Relaxed structures: amorphous As39Se52Te9

A learned potential made each cell by melting and quenching, and DFT then relaxed it at 0 K.

A cell of the glass, with its volume free (As38Se51Te9), relaxed in r2SCAN+rVV10:
98
Lattice="14.215 0 0 0 14.215 0 0 0 14.215" pbc="T T T"
Se 3.705 12.754 0.111
Se 6.692 10.118 0.174
As 11.027 12.387 0.316
As 5.821 5.122 0.463
As 7.673 12.36 0.526
Se 12.675 14.116 0.801
As 7.952 8.29 1.139
Se 8.132 2.565 1.16
As 1.49 5.941 1.546
Se 1.056 3.512 1.604
Se 4.963 7.122 1.564
Se 13.501 6.879 1.703
As 11.715 1.978 1.754
As 6.356 1.233 2.117
Se 13.28 10.381 2.136
Se 9.525 12.032 2.128
Se 4.388 2.664 2.305
Te 10.607 5.064 2.297
Se 2.992 10.411 2.431
As 3.491 12.745 2.502
Te 0.015 12.624 3.116
As 13.503 3.095 3.168
Se 5.869 12.331 3.27
As 9.042 3.174 3.384
As 5.241 10.028 3.393
Se 6.984 5.222 3.451
Se 10.631 1.296 3.751
Te 8.173 8.878 3.937
Te 2.088 6.85 4.027
As 13.831 7.676 4.004
As 5.374 3.585 4.348
Se 0.23 1.298 4.536
Se 6.79 1.628 4.53
As 10.649 6.265 4.717
As 6.235 7.227 4.73
Se 1.15 11.267 4.982
Te 11.106 10.635 5.081
Se 12.932 5.961 5.469
Se 4.514 9.778 5.787
Se 9.551 4.534 6.011
Te 9.415 12.602 6.025
As 0.989 2.945 6.137
Se 3.199 2.102 6.621
As 11.494 3.232 6.731
Se 7.555 7.455 6.737
As 6.429 10.774 6.842
As 3.758 4.444 6.897
Se 5.397 12.973 6.876
As 14.081 11.794 6.975
As 11.379 13.947 7.145
Te 11.449 9.101 7.4
Se 6.027 3.947 7.565
Se 9.993 1.583 7.76
Se 0.777 9.8 8
Se 14.13 2.019 8.099
Se 1.472 13.176 8.188
As 2.793 11.143 8.449
Se 11.653 4.811 8.529
As 6.462 6.143 8.487
As 6.743 14.042 8.507
Se 0.912 5.764 8.589
Se 4.23 7.077 8.584
As 10.058 10.835 8.877
As 3.113 4.985 9.229
Se 6.012 10.211 9.204
Se 11.417 12.776 9.311
As 13.69 3.979 9.572
Se 4.914 0.832 9.722
As 7.359 11.996 10.069
Se 9.246 6.952 10.627
Se 7.8 3.443 10.938
Se 2.731 10.849 10.863
As 0.346 11.006 10.884
Se 12.89 1.182 10.971
Se 10.919 9.935 10.971
As 7.225 5.696 11.24
Te 10.425 2.43 11.36
Se 13.826 8.713 11.434
As 6.415 0.763 11.578
As 1.635 7.465 11.739
Te 12.26 5.994 11.81
Se 1.918 0.461 11.867
Se 1.433 3.739 11.985
As 8.919 8.966 11.976
Se 6.037 12.54 12.021
As 0.09 1.827 12.749
Se 4.19 5.495 12.874
As 0.385 5.662 12.984
Se 9.284 12.839 12.957
Se 11.216 4.003 13.134
Se 0.29 11.865 13.222
Se 5.191 1.883 13.301
As 4.531 7.821 13.478
Se 7.759 6.193 13.637
Se 2.282 8.639 13.744
As 3.087 0.816 13.922
As 12.815 10.45 14.025
Se 10.06 8.715 14.131

A cell of the glass, with its volume free (As40Se53Te9), relaxed in r2SCAN+rVV10:
102
Lattice="14.3854 0 0 0 14.3854 0 0 0 14.3854" pbc="T T T"
As 8.78 9.244 0
Te 2.471 12.19 0.044
Se 4.28 1.129 0.273
Te 1.226 3.381 0.352
As 12.959 8.808 0.446
As 7.421 1.765 0.615
As 9.944 1.905 0.622
Se 9.849 7.112 0.55
Se 0.748 0.854 0.817
Se 10.286 10.952 0.769
Se 13.344 6.403 0.939
Te 7.059 4.196 1.495
As 1.222 6.131 1.481
As 3.669 3.025 1.621
Se 6.922 9.447 1.609
Se 10.466 0.085 2.106
Se 3.895 8.089 2.345
Se 14.316 9.615 2.312
As 13.507 11.886 2.486
Se 6.94 1.005 2.844
Se 11.4 4.351 2.756
As 8.381 13.462 2.942
As 5.987 7.055 3.04
Se 3.135 1.575 3.471
Se 5.496 11.682 3.558
Se 14.132 2.64 3.834
Se 0.919 6.406 3.823
Se 10.798 8.232 3.816
As 7.419 10.259 3.857
As 9.499 3.433 3.954
Se 11.751 11.608 4.135
Te 1.15 12.668 4.05
Se 4.59 5.332 4.242
As 3.124 7.224 4.469
Se 8.493 5.562 4.68
Se 2.111 10.419 4.732
As 12.684 4.317 4.808
As 1.901 3.124 4.86
Se 6.459 8.348 5.049
As 12.481 9.472 5.006
Se 9.245 13.843 5.183
As 10.455 6.584 5.556
Se 5.552 0.087 5.911
Se 10.926 2.941 5.855
As 4.826 12.114 5.876
As 12.791 0.135 6.171
Se 7.364 2.581 6.363
Se 1.901 1.477 6.619
As 9.357 8.42 6.824
As 5.141 3.413 6.946
Te 1.193 9.65 7.03
As 7.62 13.783 6.962
Se 6.79 11.459 7.096
As 14.037 2.066 7.272
Se 11.58 9.381 7.267
Se 14.024 12.788 7.305
As 0.084 6.517 7.712
As 8.311 4.296 7.825
Se 11.142 0.094 7.941
Se 6.109 5.371 7.984
Se 2.166 5.308 8.293
Te 3.521 9.565 8.446
Se 3.048 13.508 8.481
Se 12.624 5.216 8.572
Se 8.928 7.462 8.976
As 5.155 0.134 9.17
Se 4.77 2.473 9.164
As 12.917 13.546 9.29
Se 14.107 1.341 9.525
Se 8.458 2.687 9.626
Se 0.049 7.961 9.632
As 8.987 10.022 9.615
As 12.084 7.259 9.832
As 3.411 11.703 10.014
Se 8.84 12.77 10.202
Te 1.785 4.275 10.55
As 10.287 3.801 10.69
Se 6.861 9.725 10.681
Se 1.092 11.494 10.686
As 6.811 12.135 11.208
As 11.296 1.58 11.312
Se 4.906 0.045 11.631
Te 10.736 9.842 11.593
As 4.422 7.409 11.67
Se 12.226 6.372 12.083
Se 5.819 3.539 12.203
As 1.245 13.264 12.314
As 3.882 2.103 12.448
Te 2.183 6.226 12.472
Se 3.839 9.619 12.527
As 9.842 6.657 12.567
Se 9.595 0.82 12.847
Se 12.978 2.519 12.766
Se 9.284 4.322 12.807
As 9.967 12.084 12.897
Se 13.316 12.966 12.924
Se 0.01 9.365 12.975
Se 6.143 6.965 13.339
Se 7.626 12.035 13.491
As 5.208 4.892 14.062
As 12.936 0.602 14.241
As 2.081 9.593 14.215

A cell of the glass, with its volume free (As38Se51Te9), relaxed in r2SCAN+rVV10:
98
Lattice="14.1575 0 0 0 14.1575 0 0 0 14.1575" pbc="T T T"
Se 1.134 3.027 0.059
Te 10.452 2.7 0.581
Se 5.19 9.547 0.593
Te 11.141 6.813 0.938
As 2.792 9.185 0.857
As 2.568 1.336 1.043
Se 11.029 11.141 1.299
Se 4.406 4.697 1.432
As 13.419 11.207 1.639
Se 7.925 4.039 1.846
As 5.767 2.658 1.912
Se 5.24 13.471 2.092
Se 13.919 8.876 2.193
Se 1.101 0.115 2.543
Te 10.771 0.518 2.47
Se 2.779 10.918 2.535
As 0.855 5.363 2.736
As 11.596 5.005 2.89
As 14.059 2.065 3.239
Se 7.856 11.019 3.191
Se 2.408 7.073 3.416
Se 6.599 6.751 3.51
As 10.257 11.224 3.616
As 7.068 13.264 3.708
Se 1.835 3.432 3.856
Se 10.737 8.921 3.955
As 1.043 9.897 3.962
Se 13.571 11.77 3.98
Se 5.498 2.454 4.196
As 7.746 4.709 4.155
Se 13.294 6.032 4.282
As 9.755 1.83 4.536
Se 10.008 5.584 4.598
As 3.753 6.033 5.129
As 13.327 1.06 5.42
Se 11.676 2.818 5.539
Se 5.584 12.443 5.489
As 3.713 14.036 5.506
As 6.812 7.952 5.599
Se 9.596 13.96 5.858
Se 4.44 8.202 5.97
Se 2.021 12.401 6.401
Te 10.21 9.059 6.482
Se 0.678 2.416 6.679
Se 2.132 5.655 6.894
As 7.714 0.742 7.1
As 12.583 10.286 7.121
Se 7.521 6.266 7.22
Se 14.035 8.381 7.175
As 5.691 4.691 7.272
Se 4.066 1.113 7.549
As 7.957 11.344 7.573
Se 12.54 5.183 8.002
Se 8.797 2.735 8.1
As 3.939 6.089 8.441
Se 6.023 10.115 8.413
Se 12.003 0.394 8.736
As 4.393 13.196 8.71
As 2.012 12.498 8.81
Te 0.076 1.417 9.031
Se 7.939 13.394 8.959
As 12.813 7.342 9.056
Se 9.381 10.072 9.09
As 5.957 3.542 9.506
Se 2.562 10.182 9.482
Se 13.017 10.427 9.532
Se 3.665 4.182 9.913
Te 10.08 1.809 10.094
As 12.468 4.011 10.06
As 7.351 9.058 10.131
As 0.761 6.945 10.49
As 11.308 11.55 10.838
Se 0.548 4.616 10.868
Te 7.333 5.337 10.889
Se 4.771 13.851 10.953
Se 4.655 8.118 11.229
Se 11.161 5.658 11.358
As 3.87 10.432 11.523
Se 7.194 10.976 11.606
As 2.861 1 11.693
Se 7.403 1.762 12.089
As 8.912 3.655 12.106
Se 10.699 9.519 12.091
Se 13.151 12.481 12.177
Se 4.416 2.542 12.742
Se 9.662 13.31 12.678
Te 14.023 7.713 12.861
Se 1.928 10.221 12.943
Se 12.259 1.872 13.025
As 12.62 5.539 13.322
As 8.688 10.197 13.32
Se 8.005 7.808 13.385
As 5.625 7.573 13.469
As 3.062 4.374 13.623
Se 2.246 13.753 13.567
As 11.817 13.735 13.72
As 8.164 0.494 14.041
Te 6.243 12.797 14.043

A cell of the glass, with its volume free (As40Se53Te9), relaxed in r2SCAN+rVV10:
102
Lattice="14.4282 0 0 0 14.4282 0 0 0 14.4282" pbc="T T T"
Se 7.001 2.458 0.347
As 9.409 2.22 0.436
Se 13.545 13.362 0.518
Te 2.299 13.598 0.533
Se 13.089 6.47 0.551
As 11.546 4.598 0.838
Se 4.696 14.402 0.847
As 3.037 9.926 0.856
As 12.461 11.181 0.913
Se 1.184 4.033 1.124
Se 4.216 3.926 1.254
Se 9.668 0.052 1.44
As 14.219 2.061 1.357
As 6.584 4.548 1.432
As 9.068 6.874 1.515
As 6.062 12.623 1.816
Te 3.141 7.529 2.049
Se 4.601 10.843 2.488
Se 12.406 3.086 2.57
Se 11.036 7.914 2.568
Se 7.313 8.127 2.62
Te 9.338 11.209 2.654
As 2.12 13.873 3.147
Se 9.11 3.36 3.376
Se 0.601 1.338 3.492
As 0.106 8.645 3.564
As 10.191 0.793 3.715
Se 0.446 12.231 3.72
As 11.64 6.07 4.043
As 7.118 2.261 4.058
As 8.77 9.193 4.248
Se 14.039 6.357 4.259
Te 3.111 3.545 4.445
Te 10.97 12.667 4.425
Se 8.191 0.242 4.91
As 5.351 4.848 4.961
Se 2.058 9.046 5.012
Se 12.888 9.792 4.965
Se 7.002 10.479 5.326
As 1.341 11.251 5.771
Se 3.719 11.811 5.775
Se 12.623 0.232 6.232
Se 6.57 3.174 6.238
Se 10.878 6.953 6.179
Se 1.922 0.427 6.709
Se 0.046 3.166 6.705
As 12.931 8.088 6.687
Se 4.687 6.254 6.775
As 4.126 13.952 6.759
As 2.465 2.831 6.899
Se 11.245 3.55 6.885
As 9.994 10.454 7.106
Se 6.883 7.053 7.179
Se 1.616 6.165 7.427
As 6.472 9.401 7.413
As 10.822 1.269 7.539
As 9.263 4.466 8.005
As 13.94 5.154 7.963
As 9.803 12.788 8.001
Se 7.354 12.876 8.102
As 1.366 8.367 8.471
Te 12.978 13.26 8.498
Se 8.584 9.255 8.615
Te 12.034 9.675 8.566
Se 4.43 13.285 9.136
Se 8.527 2.548 9.313
Se 3.546 8.409 9.524
As 14.335 1.913 9.645
As 12.031 0.975 9.746
Se 10.59 5.701 9.663
As 2.84 4.71 9.901
As 3.884 1.109 10.015
Se 5.299 4.878 10.081
Se 14.163 4.256 10.243
Se 9.87 12.452 10.388
As 7.452 12.782 10.495
Se 0.341 7.656 10.557
Te 2.208 13.765 10.955
As 8.83 6.507 11.102
Se 6.653 10.546 11.092
As 2.616 6.894 11.166
As 9.959 3.014 11.253
Se 13.754 12.127 11.268
Se 5.73 1.246 11.508
Se 2.805 3.421 11.993
As 5.27 3.58 12.121
As 12.39 10.216 12.093
Te 0.322 1.13 12.231
Se 8.397 4.491 12.41
Se 9.486 1.07 12.642
Se 10.516 7.458 12.562
As 12.656 13.775 12.703
As 5.242 11.536 12.785
Se 4.319 9.339 13.307
Se 12.585 3.509 13.361
Se 10.876 11.484 13.529
As 0.056 5.03 13.647
Se 13.837 9.711 13.952
Se 9.049 8.447 14.104
Se 6.147 6.33 14.173
Se 7.117 11.747 14.262
As 3.761 5.939 14.421

A cell of the glass, with its volume free (As38Se51Te9), relaxed in r2SCAN+rVV10:
98
Lattice="14.0937 0 0 0 14.0937 0 0 0 14.0937" pbc="T T T"
As 1.074 12.682 0.007
Se 2.478 7.75 0.059
As 10.714 7.201 0.281
Se 2.544 3.818 0.38
Se 10.692 4.752 0.452
As 6.114 4.881 0.527
Se 6.624 12.886 0.747
Se 11.815 11.773 0.797
Se 13.796 1.66 1.046
As 2.088 9.822 1.369
As 3.395 0.823 1.573
Se 10.461 1.512 1.551
Se 7.891 6.012 1.731
Se 8.22 9.683 1.747
As 1.336 6.419 1.781
As 8.458 12.08 2.128
As 1.666 2.507 2.249
Se 5.03 2.422 2.319
Se 11.512 7.858 2.476
Se 0.924 12.452 2.461
Se 3.971 9.655 2.875
As 12.907 11.243 2.88
As 12.398 1.721 3.003
Se 8.692 1.167 3.123
Se 3.297 5.855 3.123
As 12.411 4.215 3.445
As 6.595 7.033 3.516
Se 0.655 8.092 3.455
As 9.825 9.258 3.487
Se 3.831 13.57 3.557
Se 11.483 12.766 4.069
Se 10.149 4.301 4.265
As 2.925 7.969 4.289
As 5.356 1.182 4.384
Se 7.512 12.364 4.356
Se 6.364 4.881 4.643
Se 8.51 7.753 4.835
Se 0.774 0.457 4.984
As 9.962 2.04 5.035
As 6.272 10.388 5.016
Se 13.777 4.016 5.42
Se 3.789 2.552 5.63
Se 4.281 11.442 5.993
Se 11.585 6.795 6.14
As 13.404 1.801 6.36
As 12.328 12.466 6.358
Se 13.043 10.18 6.545
As 2.55 0.68 6.644
Se 8.186 2.413 6.604
As 4.884 5.34 6.553
Se 4.994 7.823 6.665
As 8.441 4.809 7.01
Se 0.831 7.03 6.971
Se 10.003 12.579 7.025
As 11.084 8.895 7.235
As 7.315 10.488 7.313
Se 6.245 13.881 7.658
Se 1.074 2.062 7.99
As 12.983 6.093 7.988
Se 6.851 8.258 8.093
As 5.278 11.728 8.187
Se 6.42 4.782 8.351
Te 2.564 9.518 8.66
Se 10.054 4.24 8.777
As 2.445 6.777 8.768
Se 2.003 12.428 8.768
Se 12.037 8.001 9.284
As 10.472 12.255 9.367
Se 3.998 2.109 9.551
As 6.171 0.998 9.748
Se 8.843 10.551 9.92
Se 11.647 1.123 9.976
As 9.343 0.26 10.075
Te 9.834 5.952 10.643
Se 1.065 7.031 10.764
Te 0.903 13.403 10.792
Se 0.936 3.706 11.011
Te 4.396 9.104 10.98
As 1.792 9.323 11.18
Te 12.918 11.605 11.335
Te 8.095 3.727 11.462
Te 5.178 13.426 11.525
Se 4.014 5.254 11.624
As 12.718 3.842 11.699
As 4.339 2.833 11.823
Se 12.255 1.53 12.219
Se 7.93 8.157 12.208
Te 9.796 9.908 12.307
As 6.183 5.955 12.388
Se 9.175 14.006 12.453
As 2.037 2.326 12.613
As 7.38 12.334 12.598
Se 12.884 7.101 13.301
Te 5.55 8.302 13.66
As 13.656 10.729 13.723
Se 7.54 3.068 13.874
Se 3.107 11.389 13.915
As 13.061 4.753 14.005

A cell of the glass, with its volume free (As40Se53Te9), relaxed in r2SCAN+rVV10:
102
Lattice="14.5009 0 0 0 14.5009 0 0 0 14.5009" pbc="T T T"
Se 7.416 4.068 0.015
As 0.405 9.237 0.08
As 14.327 1.822 0.253
As 1.699 4.663 0.349
As 5.321 3.044 0.527
Se 11.98 13.941 0.639
Se 2.227 10.586 0.763
As 13.006 10.636 0.925
Te 10.462 6.163 0.986
Se 14.299 14.032 1.01
As 8.477 1.093 1.15
As 13.996 5.431 1.296
Se 6.065 0.901 1.417
Se 1.828 2.521 1.451
As 8.604 8.551 1.619
As 3.302 5.96 1.803
Se 8.624 13.336 2.014
As 8.508 4.86 2.08
As 0.124 7.718 2.09
Se 6.732 10.092 2.17
Se 12.447 8.746 2.36
Se 11.339 2.553 2.464
Se 4.686 4.158 2.58
Se 7.217 6.833 2.6
Te 11.132 13.088 2.986
As 1.496 10.553 3.142
As 13.48 2.472 3.603
Se 14.116 4.903 3.623
Se 3.381 9.18 3.731
Se 4.786 12.332 3.656
Te 2.228 12.923 3.953
Se 13.71 13.401 4.066
As 7.588 10.934 4.239
Se 4.422 1.387 4.377
Se 9.763 9.836 4.399
As 10.562 3.65 4.49
As 6.03 14.134 4.578
Te 8.618 2.094 5.352
Se 11.502 6.996 5.599
Se 12.355 2.566 5.743
Te 6.953 4.253 5.686
Se 2.961 5.065 5.676
As 9.433 7.819 5.718
Se 0.53 8.253 5.836
Se 6.45 9.594 5.898
Se 10.558 13.663 5.94
Se 1.195 1.704 5.997
As 2.931 8.443 5.983
As 12.883 13.004 6.283
Se 12.38 10.619 6.363
As 0.876 4.084 6.452
As 3.527 1.685 6.625
Se 5.95 13.88 7.026
As 1.244 11.579 7.407
Se 3.645 13.911 7.375
As 7.631 10.916 7.511
Se 5.685 6.75 7.612
As 14.19 9.647 7.629
Se 3.222 10.26 7.55
As 4.156 4.902 7.782
As 7.669 5.354 7.965
Te 9.603 9.264 8.38
Te 10.023 13.557 8.528
Se 1.36 3.797 8.797
Se 6.871 3.276 8.929
Te 10.408 1.772 8.952
Se 14.039 0.619 9.217
As 2.386 5.956 9.173
Se 6.251 10.447 9.421
Se 1.305 11.977 9.826
As 13.542 12.812 9.826
Se 12.787 3.978 10.401
Se 4.951 13.963 10.533
Se 3.984 1.591 10.591
As 8.059 9.323 10.574
As 12.412 1.584 10.681
As 9.566 3.835 10.855
Se 7.049 7.154 10.895
Se 7.298 3.262 11.261
Te 3.704 5.18 11.286
Se 10.463 7.118 11.424
Se 14.153 7.118 11.388
Se 9.464 12.229 11.358
Se 2.744 8.956 11.74
As 11.559 11.084 11.677
As 0.401 9.324 11.944
Se 13.147 12.852 12.216
Se 0.548 1.469 12.466
As 2.938 1.734 12.839
As 12.628 4.265 12.777
As 5.659 14.323 12.83
As 8.483 6.709 12.876
Se 10.354 3.45 13.041
As 2.609 6.847 12.986
As 12.233 6.766 12.98
Se 8.918 0.336 13.357
Se 6.304 12.11 13.425
Se 3.38 14.042 13.641
Se 11.305 9.975 13.841
As 8.69 12.48 13.765
Se 7.671 8.723 13.866
Se 4.549 6.9 14.424
